Relaxed structures from a DFT study of SiH2(NEt2)2 adsorbed on TiN(111), with a full layer of O in the places of the next N

They can include metastable forms and reference structures, such as a clean host or a free molecule. Learned potentials proposed many of the starting structures, and made any amorphous part.

A slab (C8H22N59O38SiTi76), relaxed in r2SCAN+rVV10 with the first 76 atoms held:
204
Lattice="13.0203 0 0 -6.5102 11.2759 0 0 0 33" pbc="T T F"
O 1.713 0.198 5
O 6.853 0.791 5
O 11.992 1.385 5
O 4.112 1.978 5
O 9.251 2.572 5
O 1.371 3.165 5
O 6.51 3.759 5
O -1.371 4.352 5
O 3.769 4.946 5
O 8.909 5.539 5
O 1.028 6.133 5
O 6.168 6.726 5
O -1.713 7.319 5
O 3.426 7.913 5
O -4.454 8.506 5
O 0.685 9.1 5
O 5.825 9.693 5
O -2.056 10.287 5
O 3.084 10.88 5
Ti 3.426 0.396 5.95
Ti 8.566 0.989 5.95
Ti 0.685 1.583 5.95
Ti 5.825 2.176 5.95
Ti 10.964 2.769 5.95
Ti 3.084 3.363 5.95
Ti 8.223 3.957 5.95
Ti 0.343 4.55 5.95
Ti 5.482 5.143 5.95
Ti -2.398 5.737 5.95
Ti 2.741 6.33 5.95
Ti 7.881 6.924 5.95
Ti 0 7.517 5.95
Ti 5.14 8.111 5.95
Ti -2.741 8.704 5.95
Ti 2.398 9.298 5.95
Ti -5.482 9.891 5.95
Ti -0.343 10.485 5.95
Ti 4.797 11.078 5.95
N 0 0 7.17
N 5.14 0.594 7.17
N 10.279 1.187 7.17
N 2.398 1.78 7.17
N 7.538 2.374 7.17
N -0.343 2.967 7.17
N 4.797 3.561 7.17
N 9.937 4.154 7.17
N 2.056 4.748 7.17
N 7.195 5.341 7.17
N -0.685 5.935 7.17
N 4.454 6.528 7.17
N -3.426 7.122 7.17
N 1.713 7.715 7.17
N 6.853 8.309 7.17
N -1.028 8.902 7.17
N 4.112 9.495 7.17
N -3.769 10.089 7.17
N 1.371 10.682 7.17
Ti 1.713 0.198 8.389
Ti 6.853 0.791 8.389
Ti 11.992 1.385 8.389
Ti 4.112 1.978 8.389
Ti 9.251 2.572 8.389
Ti 1.371 3.165 8.389
Ti 6.51 3.759 8.389
Ti -1.371 4.352 8.389
Ti 3.769 4.946 8.389
Ti 8.909 5.539 8.389
Ti 1.028 6.133 8.389
Ti 6.168 6.726 8.389
Ti -1.713 7.319 8.389
Ti 3.426 7.913 8.389
Ti -4.454 8.506 8.389
Ti 0.685 9.1 8.389
Ti 5.825 9.693 8.389
Ti -2.056 10.287 8.389
Ti 3.084 10.88 8.389
N 3.425 0.4 9.612
N 8.564 0.981 9.612
N 0.687 1.584 9.606
N 5.836 2.162 9.598
N 10.973 2.771 9.612
N 3.08 3.37 9.612
N 8.219 3.962 9.611
N 0.352 4.556 9.61
N 5.472 5.146 9.61
N -2.415 5.733 9.597
N 2.742 6.33 9.609
N 7.88 6.924 9.605
N 0.009 7.517 9.612
N 5.134 8.102 9.612
N -2.735 8.703 9.611
N 2.4 9.287 9.61
N -5.486 9.887 9.61
N -0.342 10.482 9.608
N 4.804 11.094 9.598
Ti 0.005 0.009 10.815
Ti 5.147 0.584 10.818
Ti 10.276 1.194 10.814
Ti 2.395 1.796 10.831
Ti 7.547 2.374 10.813
Ti -0.316 2.986 10.82
Ti 4.821 3.524 10.782
Ti 9.933 4.147 10.815
Ti 7.165 5.351 10.82
Ti -0.725 5.931 10.783
Ti -3.434 7.119 10.813
Ti 6.84 8.295 10.827
Ti -1.013 8.897 10.83
Ti 4.128 9.533 10.782
Ti -3.769 10.087 10.793
Ti 1.378 10.652 10.821
Ti 2.071 4.788 10.876
Ti 4.413 6.521 10.875
Ti 1.741 7.68 10.876
N 3.801 4.902 12.016
N 0.977 6.125 12.015
N 3.448 7.96 12.016
N 5.819 9.703 12.049
N 1.716 0.198 12.059
N 6.857 0.783 12.06
N 11.998 1.39 12.06
N 4.124 1.979 12.053
N 9.252 2.57 12.062
N 1.37 3.159 12.055
N 6.507 3.747 12.052
N -1.378 4.358 12.052
N 8.901 5.537 12.057
N 6.172 6.723 12.05
N -1.716 7.307 12.052
N -4.454 8.508 12.055
N 0.686 9.103 12.057
N -2.055 10.283 12.06
N 3.096 10.879 12.055
Ti 3.097 3.391 13.208
Ti 0.362 4.578 13.208
Ti 5.453 5.139 13.211
Ti 0.029 7.487 13.208
Ti 5.107 8.102 13.201
Ti 2.421 9.263 13.22
Ti 3.424 0.394 13.292
Ti 8.563 0.981 13.296
Ti 0.7 1.61 13.339
Ti 5.802 2.199 13.331
Ti 10.976 2.763 13.299
Ti 8.227 3.961 13.298
Ti -2.36 5.745 13.329
Ti 7.853 6.913 13.32
Ti -2.73 8.704 13.293
Ti -5.478 9.883 13.29
Ti -0.317 10.456 13.341
Ti 4.788 11.039 13.332
O 0.001 0.003 14.227
O 5.149 0.589 14.227
O 10.285 1.182 14.228
O 2.401 1.776 14.227
O 7.534 2.371 14.228
O -0.344 2.965 14.228
O 4.796 3.562 14.244
O 9.938 4.158 14.227
O 7.195 5.337 14.227
O -0.683 5.932 14.241
O -3.434 7.114 14.226
O 6.858 8.311 14.213
O -1.03 8.898 14.225
O 4.118 9.487 14.246
O -3.771 10.084 14.231
O 1.374 10.682 14.228
O 2.05 4.735 14.382
O 4.478 6.539 14.39
O 1.708 7.718 14.386
Ti 2.753 6.324 14.883
H 0.245 6.545 16.189
H 3.723 4.185 16.338
H 5.7 8.374 16.307
H 8.081 7.737 16.491
H 4.941 5.398 16.707
H 3.175 8.633 16.691
H 7.062 6.329 16.77
N 2.959 6.052 16.978
H 1.461 4.58 17.113
C 4.002 4.965 17.052
C 0.492 6.502 17.249
C 7.347 7.304 17.172
C 6.153 8.236 17.29
C 1.652 5.569 17.541
H 0.674 7.518 17.604
H 6.49 9.229 17.609
Si 3.492 7.648 17.747
H -0.396 6.127 17.758
H 7.839 7.151 18.135
N 5.11 7.756 18.211
H 5.038 3.668 18.384
C 4.185 4.346 18.427
H 1.772 5.449 18.622
H 3.318 3.765 18.738
H 2.641 7.745 18.955
H 4.393 5.099 19.188
H 6.226 6.643 19.612
C 5.534 7.493 19.585
H 7.112 8.979 19.778
H 4.653 7.191 20.158
H 5.506 9.558 20.233
C 6.176 8.697 20.26
H 6.398 8.463 21.302

A slab (C8H22N59O38SiTi76), relaxed in r2SCAN+rVV10 with the first 76 atoms held:
204
Lattice="13.0203 0 0 -6.5102 11.2759 0 0 0 33" pbc="T T F"
O 1.713 0.198 5
O 6.853 0.791 5
O 11.992 1.385 5
O 4.112 1.978 5
O 9.251 2.572 5
O 1.371 3.165 5
O 6.51 3.759 5
O -1.371 4.352 5
O 3.769 4.946 5
O 8.909 5.539 5
O 1.028 6.133 5
O 6.168 6.726 5
O -1.713 7.319 5
O 3.426 7.913 5
O -4.454 8.506 5
O 0.685 9.1 5
O 5.825 9.693 5
O -2.056 10.287 5
O 3.084 10.88 5
Ti 3.426 0.396 5.95
Ti 8.566 0.989 5.95
Ti 0.685 1.583 5.95
Ti 5.825 2.176 5.95
Ti 10.964 2.769 5.95
Ti 3.084 3.363 5.95
Ti 8.223 3.957 5.95
Ti 0.343 4.55 5.95
Ti 5.482 5.143 5.95
Ti -2.398 5.737 5.95
Ti 2.741 6.33 5.95
Ti 7.881 6.924 5.95
Ti 0 7.517 5.95
Ti 5.14 8.111 5.95
Ti -2.741 8.704 5.95
Ti 2.398 9.298 5.95
Ti -5.482 9.891 5.95
Ti -0.343 10.485 5.95
Ti 4.797 11.078 5.95
N 0 0 7.17
N 5.14 0.594 7.17
N 10.279 1.187 7.17
N 2.398 1.78 7.17
N 7.538 2.374 7.17
N -0.343 2.967 7.17
N 4.797 3.561 7.17
N 9.937 4.154 7.17
N 2.056 4.748 7.17
N 7.195 5.341 7.17
N -0.685 5.935 7.17
N 4.454 6.528 7.17
N -3.426 7.122 7.17
N 1.713 7.715 7.17
N 6.853 8.309 7.17
N -1.028 8.902 7.17
N 4.112 9.495 7.17
N -3.769 10.089 7.17
N 1.371 10.682 7.17
Ti 1.713 0.198 8.389
Ti 6.853 0.791 8.389
Ti 11.992 1.385 8.389
Ti 4.112 1.978 8.389
Ti 9.251 2.572 8.389
Ti 1.371 3.165 8.389
Ti 6.51 3.759 8.389
Ti -1.371 4.352 8.389
Ti 3.769 4.946 8.389
Ti 8.909 5.539 8.389
Ti 1.028 6.133 8.389
Ti 6.168 6.726 8.389
Ti -1.713 7.319 8.389
Ti 3.426 7.913 8.389
Ti -4.454 8.506 8.389
Ti 0.685 9.1 8.389
Ti 5.825 9.693 8.389
Ti -2.056 10.287 8.389
Ti 3.084 10.88 8.389
N 3.417 0.4 9.612
N 8.549 0.985 9.597
N 0.686 1.581 9.608
N 5.823 2.176 9.608
N 10.973 2.769 9.61
N 3.08 3.355 9.613
N 8.228 3.955 9.612
N 0.345 4.539 9.608
N 5.478 5.137 9.611
N -2.398 5.734 9.607
N 2.748 6.346 9.597
N 7.88 6.928 9.611
N -0.001 7.511 9.611
N 5.141 8.111 9.605
N -2.73 8.69 9.598
N 2.406 9.299 9.611
N -5.486 9.899 9.612
N -0.348 10.491 9.613
N 4.806 11.085 9.609
Ti 5.108 0.605 10.824
Ti 10.238 1.184 10.782
Ti 7.53 2.371 10.817
Ti 4.783 3.546 10.835
Ti 9.951 4.149 10.829
Ti 2.074 4.785 10.782
Ti 7.194 5.341 10.795
Ti -0.678 5.906 10.816
Ti 4.46 6.535 10.814
Ti -3.419 7.112 10.817
Ti 1.711 7.721 10.816
Ti 6.849 8.325 10.828
Ti -1.019 8.902 10.812
Ti 4.137 9.515 10.817
Ti -3.744 10.054 10.783
Ti 1.368 10.674 10.814
Ti 0.015 0.039 10.876
Ti 2.356 1.775 10.878
Ti -0.315 2.932 10.871
N 1.745 0.155 12.019
N 11.94 1.377 12.012
N 1.395 3.211 12.014
N 5.825 9.69 12.05
N 6.844 0.79 12.06
N 4.115 1.976 12.06
N 9.246 2.559 12.052
N 6.508 3.758 12.061
N -1.374 4.356 12.051
N 3.763 4.953 12.055
N 8.909 5.534 12.059
N 1.04 6.134 12.051
N 6.171 6.722 12.057
N -1.709 7.311 12.058
N 3.43 7.918 12.057
N -4.442 8.507 12.051
N 0.686 9.099 12.062
N -2.06 10.276 12.055
N 3.075 10.886 12.052
Ti 3.392 0.396 13.222
Ti 10.987 2.735 13.204
Ti 3.048 3.351 13.217
Ti 0.364 4.521 13.196
Ti -5.469 9.917 13.207
Ti 4.811 11.105 13.206
Ti 8.605 0.996 13.33
Ti 5.795 2.167 13.344
Ti 8.233 3.956 13.291
Ti 5.484 5.135 13.3
Ti -2.373 5.708 13.34
Ti 2.735 6.29 13.33
Ti 7.876 6.922 13.292
Ti -0.002 7.509 13.293
Ti 5.152 8.135 13.31
Ti -2.763 8.729 13.334
Ti 2.412 9.29 13.301
Ti -0.338 10.489 13.298
O 5.142 0.588 14.228
O 10.285 1.185 14.247
O 7.532 2.365 14.228
O 4.801 3.563 14.227
O 9.939 4.151 14.226
O 2.052 4.743 14.244
O 7.196 5.34 14.231
O -0.682 5.931 14.227
O 4.454 6.536 14.23
O -3.417 7.116 14.225
O 1.72 7.711 14.23
O 6.856 8.303 14.218
O -1.032 8.897 14.227
O 4.113 9.494 14.226
O -3.772 10.085 14.239
O 1.374 10.684 14.229
O 2.41 1.785 14.408
O -0.347 2.973 14.352
O 6.494 11.254 14.389
Ti 0.675 1.579 14.879
H 0.747 4.383 16.164
H 6.123 9.575 16.159
H -4.552 10.936 16.383
H 11.506 2.461 16.548
H 4.065 8.363 16.65
H 11.522 0.717 16.711
N 0.379 1.616 16.979
C 11.904 1.641 17.149
C 0.557 4.159 17.211
H 6.471 8.217 17.196
C 5.971 9.192 17.168
H 2.134 2.705 17.374
H -0.51 4.279 17.401
C 4.483 9.014 17.419
H 3.949 9.967 17.37
Si 1.169 0.051 17.573
C 1.071 2.793 17.621
H 1.087 4.91 17.8
N 6.63 10.119 18.105
H 4.282 8.557 18.389
H 10.348 1.69 18.606
C 11.436 1.772 18.587
H 2.015 0.486 18.707
H 0.992 2.672 18.706
H -1.319 2.738 19.018
H 11.842 0.982 19.219
H 6.45 7.658 19.434
C 6.458 9.83 19.528
H 8.048 8.37 19.676
H 5.398 9.908 19.798
C 6.991 8.463 19.933
H -6.042 10.605 20.098
H 6.88 8.32 21.009

A slab (C8H22N59O38SiTi76), relaxed in r2SCAN+rVV10 with the first 76 atoms held:
204
Lattice="13.0203 0 0 -6.5102 11.2759 0 0 0 33" pbc="T T F"
O 1.713 0.198 5
O 6.853 0.791 5
O 11.992 1.385 5
O 4.112 1.978 5
O 9.251 2.572 5
O 1.371 3.165 5
O 6.51 3.759 5
O -1.371 4.352 5
O 3.769 4.946 5
O 8.909 5.539 5
O 1.028 6.133 5
O 6.168 6.726 5
O -1.713 7.319 5
O 3.426 7.913 5
O -4.454 8.506 5
O 0.685 9.1 5
O 5.825 9.693 5
O -2.056 10.287 5
O 3.084 10.88 5
Ti 3.426 0.396 5.95
Ti 8.566 0.989 5.95
Ti 0.685 1.583 5.95
Ti 5.825 2.176 5.95
Ti 10.964 2.769 5.95
Ti 3.084 3.363 5.95
Ti 8.223 3.957 5.95
Ti 0.343 4.55 5.95
Ti 5.482 5.143 5.95
Ti -2.398 5.737 5.95
Ti 2.741 6.33 5.95
Ti 7.881 6.924 5.95
Ti 0 7.517 5.95
Ti 5.14 8.111 5.95
Ti -2.741 8.704 5.95
Ti 2.398 9.298 5.95
Ti -5.482 9.891 5.95
Ti -0.343 10.485 5.95
Ti 4.797 11.078 5.95
N 0 0 7.17
N 5.14 0.594 7.17
N 10.279 1.187 7.17
N 2.398 1.78 7.17
N 7.538 2.374 7.17
N -0.343 2.967 7.17
N 4.797 3.561 7.17
N 9.937 4.154 7.17
N 2.056 4.748 7.17
N 7.195 5.341 7.17
N -0.685 5.935 7.17
N 4.454 6.528 7.17
N -3.426 7.122 7.17
N 1.713 7.715 7.17
N 6.853 8.309 7.17
N -1.028 8.902 7.17
N 4.112 9.495 7.17
N -3.769 10.089 7.17
N 1.371 10.682 7.17
Ti 1.713 0.198 8.389
Ti 6.853 0.791 8.389
Ti 11.992 1.385 8.389
Ti 4.112 1.978 8.389
Ti 9.251 2.572 8.389
Ti 1.371 3.165 8.389
Ti 6.51 3.759 8.389
Ti -1.371 4.352 8.389
Ti 3.769 4.946 8.389
Ti 8.909 5.539 8.389
Ti 1.028 6.133 8.389
Ti 6.168 6.726 8.389
Ti -1.713 7.319 8.389
Ti 3.426 7.913 8.389
Ti -4.454 8.506 8.389
Ti 0.685 9.1 8.389
Ti 5.825 9.693 8.389
Ti -2.056 10.287 8.389
Ti 3.084 10.88 8.389
N 3.417 0.399 9.609
N 8.549 0.986 9.598
N 0.685 1.583 9.608
N 5.824 2.177 9.607
N 10.973 2.77 9.612
N 3.079 3.355 9.612
N 8.229 3.954 9.612
N 0.344 4.539 9.609
N 5.479 5.139 9.611
N -2.398 5.734 9.608
N 2.748 6.347 9.598
N 7.879 6.928 9.611
N -0.002 7.51 9.611
N 5.141 8.111 9.606
N -2.73 8.689 9.596
N 2.406 9.299 9.611
N -5.486 9.897 9.611
N -0.347 10.491 9.612
N 4.805 11.085 9.609
Ti 5.11 0.605 10.82
Ti 10.238 1.186 10.784
Ti 7.529 2.371 10.818
Ti 4.784 3.547 10.832
Ti 9.951 4.148 10.832
Ti 2.072 4.786 10.784
Ti 7.196 5.34 10.795
Ti -0.677 5.904 10.817
Ti 4.46 6.535 10.817
Ti -3.42 7.114 10.819
Ti 1.708 7.722 10.815
Ti 6.847 8.324 10.829
Ti -1.021 8.903 10.813
Ti 4.137 9.514 10.818
Ti -3.744 10.052 10.779
Ti 1.369 10.674 10.818
Ti 0.017 0.04 10.872
Ti 2.357 1.774 10.872
Ti -0.315 2.931 10.878
N 1.746 0.151 12.007
N 11.941 1.382 12.015
N 1.392 3.212 12.016
N 6.844 0.791 12.06
N 4.117 1.977 12.054
N 9.25 2.56 12.057
N 6.508 3.759 12.061
N -1.371 4.353 12.055
N 3.763 4.953 12.054
N 8.907 5.535 12.06
N 1.04 6.13 12.052
N 6.17 6.725 12.061
N -1.712 7.313 12.056
N 3.43 7.919 12.06
N -4.441 8.507 12.052
N 0.687 9.101 12.061
N 5.824 9.686 12.051
N -2.06 10.274 12.053
N 3.075 10.888 12.052
Ti 3.394 0.39 13.2
Ti 10.99 2.739 13.221
Ti 3.049 3.355 13.208
Ti 0.364 4.521 13.215
Ti -5.466 9.916 13.203
Ti 4.812 11.109 13.194
Ti 8.609 0.997 13.337
Ti 5.795 2.165 13.342
Ti 8.235 3.958 13.296
Ti 5.484 5.133 13.3
Ti -2.378 5.712 13.327
Ti 2.731 6.292 13.33
Ti 7.875 6.921 13.292
Ti -0.004 7.512 13.276
Ti 5.153 8.138 13.338
Ti -2.764 8.731 13.341
Ti 2.409 9.289 13.303
Ti -0.338 10.488 13.297
O 5.136 0.59 14.228
O 10.289 1.181 14.249
O 7.531 2.365 14.228
O 4.799 3.559 14.227
O 9.938 4.155 14.228
O 2.056 4.738 14.249
O 7.194 5.339 14.232
O -0.688 5.934 14.216
O 4.454 6.534 14.228
O -3.418 7.119 14.227
O 1.716 7.71 14.229
O 6.854 8.309 14.227
O -1.034 8.898 14.23
O 4.113 9.495 14.228
O -3.775 10.095 14.249
O 1.372 10.685 14.229
O -6.509 11.273 14.342
O 2.403 1.778 14.364
O -0.346 2.986 14.41
Ti 0.687 1.573 14.882
H 3.421 0.897 16.281
H 5.364 10.683 16.255
H -1.076 4.63 16.357
H 0.138 6.787 16.442
H 1.274 5.452 16.581
H -5.112 10.669 16.737
H 11.199 2.116 16.843
N 0.717 1.386 16.991
H 2.094 2.989 17.029
C 0.448 5.962 17.082
C 5.816 10.533 17.232
C 3.263 1.194 17.316
C -0.727 5.026 17.312
H 5.949 9.457 17.354
C -5.841 11.193 17.361
C 1.999 2.012 17.51
H 4.111 1.817 17.602
H -1.568 5.585 17.739
Si -0.702 2.276 17.791
H 3.279 0.303 17.943
H 0.817 6.39 18.016
H 5.117 10.868 17.998
N -0.407 3.888 18.189
H -5.494 11.12 18.398
H 1.861 2.204 18.582
H -0.829 1.529 19.064
H 1.165 4.67 19.362
C 0.168 4.23 19.491
H -0.815 6.141 19.829
H 0.312 3.302 20.051
C -0.706 5.169 20.31
H -1.703 4.745 20.449
H -0.258 5.331 21.291

A slab (C8H22N59O38SiTi76), relaxed in r2SCAN+rVV10 with the first 76 atoms held:
204
Lattice="13.0203 0 0 -6.5102 11.2759 0 0 0 33" pbc="T T F"
O 1.713 0.198 5
O 6.853 0.791 5
O 11.992 1.385 5
O 4.112 1.978 5
O 9.251 2.572 5
O 1.371 3.165 5
O 6.51 3.759 5
O -1.371 4.352 5
O 3.769 4.946 5
O 8.909 5.539 5
O 1.028 6.133 5
O 6.168 6.726 5
O -1.713 7.319 5
O 3.426 7.913 5
O -4.454 8.506 5
O 0.685 9.1 5
O 5.825 9.693 5
O -2.056 10.287 5
O 3.084 10.88 5
Ti 3.426 0.396 5.95
Ti 8.566 0.989 5.95
Ti 0.685 1.583 5.95
Ti 5.825 2.176 5.95
Ti 10.964 2.769 5.95
Ti 3.084 3.363 5.95
Ti 8.223 3.957 5.95
Ti 0.343 4.55 5.95
Ti 5.482 5.143 5.95
Ti -2.398 5.737 5.95
Ti 2.741 6.33 5.95
Ti 7.881 6.924 5.95
Ti 0 7.517 5.95
Ti 5.14 8.111 5.95
Ti -2.741 8.704 5.95
Ti 2.398 9.298 5.95
Ti -5.482 9.891 5.95
Ti -0.343 10.485 5.95
Ti 4.797 11.078 5.95
N 0 0 7.17
N 5.14 0.594 7.17
N 10.279 1.187 7.17
N 2.398 1.78 7.17
N 7.538 2.374 7.17
N -0.343 2.967 7.17
N 4.797 3.561 7.17
N 9.937 4.154 7.17
N 2.056 4.748 7.17
N 7.195 5.341 7.17
N -0.685 5.935 7.17
N 4.454 6.528 7.17
N -3.426 7.122 7.17
N 1.713 7.715 7.17
N 6.853 8.309 7.17
N -1.028 8.902 7.17
N 4.112 9.495 7.17
N -3.769 10.089 7.17
N 1.371 10.682 7.17
Ti 1.713 0.198 8.389
Ti 6.853 0.791 8.389
Ti 11.992 1.385 8.389
Ti 4.112 1.978 8.389
Ti 9.251 2.572 8.389
Ti 1.371 3.165 8.389
Ti 6.51 3.759 8.389
Ti -1.371 4.352 8.389
Ti 3.769 4.946 8.389
Ti 8.909 5.539 8.389
Ti 1.028 6.133 8.389
Ti 6.168 6.726 8.389
Ti -1.713 7.319 8.389
Ti 3.426 7.913 8.389
Ti -4.454 8.506 8.389
Ti 0.685 9.1 8.389
Ti 5.825 9.693 8.389
Ti -2.056 10.287 8.389
Ti 3.084 10.88 8.389
N 3.426 0.395 9.606
N 8.566 0.989 9.607
N 0.685 1.582 9.607
N 5.826 2.175 9.606
N 10.964 2.768 9.607
N 3.084 3.363 9.606
N 8.223 3.955 9.608
N 0.343 4.549 9.607
N 5.482 5.143 9.607
N -2.399 5.736 9.607
N 2.741 6.33 9.607
N 7.88 6.923 9.607
N 0 7.516 9.607
N 5.14 8.11 9.607
N -2.741 8.703 9.607
N 2.399 9.297 9.607
N -5.483 9.89 9.607
N -0.342 10.484 9.606
N 4.797 11.077 9.607
Ti 5.139 0.592 10.813
Ti 10.279 1.185 10.816
Ti 2.398 1.779 10.812
Ti 7.538 2.372 10.816
Ti -0.343 2.967 10.814
Ti 4.798 3.559 10.813
Ti 9.936 4.153 10.814
Ti 2.056 4.747 10.813
Ti 7.195 5.34 10.814
Ti -0.686 5.933 10.812
Ti 4.454 6.527 10.815
Ti -3.427 7.119 10.812
Ti 1.714 7.714 10.813
Ti 6.853 8.307 10.815
Ti -1.028 8.901 10.813
Ti 4.112 9.494 10.815
Ti -3.769 10.088 10.813
Ti 1.371 10.68 10.813
Ti -6.51 11.274 10.815
N 1.712 0.195 12.054
N 6.854 0.79 12.056
N 11.991 1.383 12.056
N 4.113 1.977 12.053
N 9.252 2.57 12.058
N 1.369 3.165 12.053
N 6.511 3.756 12.057
N -1.37 4.35 12.057
N 3.769 4.945 12.055
N 8.908 5.537 12.057
N 1.028 6.13 12.055
N 6.168 6.724 12.057
N -1.714 7.316 12.054
N 3.427 7.91 12.057
N -4.455 8.504 12.056
N 0.686 9.098 12.054
N 5.825 9.691 12.058
N -2.056 10.284 12.053
N 3.084 10.879 12.057
Ti 3.43 0.391 13.285
Ti 8.569 0.983 13.299
Ti 0.688 1.579 13.288
Ti 5.826 2.171 13.299
Ti 10.968 2.765 13.299
Ti 3.086 3.36 13.286
Ti 8.227 3.951 13.299
Ti 0.346 4.546 13.298
Ti 5.486 5.138 13.294
Ti -2.395 5.733 13.297
Ti 2.745 6.327 13.301
Ti 7.884 6.919 13.299
Ti 0.005 7.514 13.293
Ti 5.143 8.107 13.299
Ti -2.74 8.702 13.29
Ti 2.402 9.294 13.29
Ti -5.479 9.889 13.3
Ti -0.338 10.484 13.288
Ti 4.8 11.073 13.301
O 5.136 0.591 14.228
O 10.279 1.183 14.228
O 2.399 1.781 14.22
O 7.536 2.37 14.229
O -0.341 2.965 14.228
O 4.796 3.556 14.228
O 9.937 4.152 14.227
O 2.056 4.746 14.226
O 7.195 5.338 14.227
O -0.685 5.935 14.228
O 4.453 6.523 14.229
O -3.426 7.119 14.225
O 1.711 7.712 14.226
O 6.855 8.306 14.229
O -1.028 8.895 14.219
O 4.11 9.493 14.229
O -3.769 10.088 14.229
O 1.369 10.678 14.229
O -6.51 11.274 14.226
H 3.7 1.725 16.299
H -0.779 10.064 16.298
H 1.436 1.209 16.448
H -1.913 8.038 16.483
H 3.702 4.206 16.597
H 1.559 9.282 16.641
H -3.31 9.07 16.791
H -4.633 10.849 16.932
H 2.191 3.5 17.156
C -2.652 8.319 17.234
C 1.402 0.495 17.272
C 3.921 2.177 17.274
H 5.008 2.292 17.319
H 0.412 8.106 17.273
C -0.294 10.17 17.277
H 0.156 11.167 17.292
C 3.264 3.55 17.35
C 0.801 9.118 17.408
H 0.352 0.284 17.486
H -3.248 7.432 17.459
H 3.419 3.998 18.334
N -1.289 10.112 18.341
N 3.525 1.28 18.355
H 1.277 9.177 18.388
C 2.095 1.044 18.514
C -1.993 8.846 18.504
H 1.606 1.98 18.812
H -1.297 8.088 18.885
Si 4.701 0.281 19.126
H 1.965 0.352 19.349
H 5.914 1.122 19.254
H -2.748 8.986 19.282
H -2.423 11.124 20.403
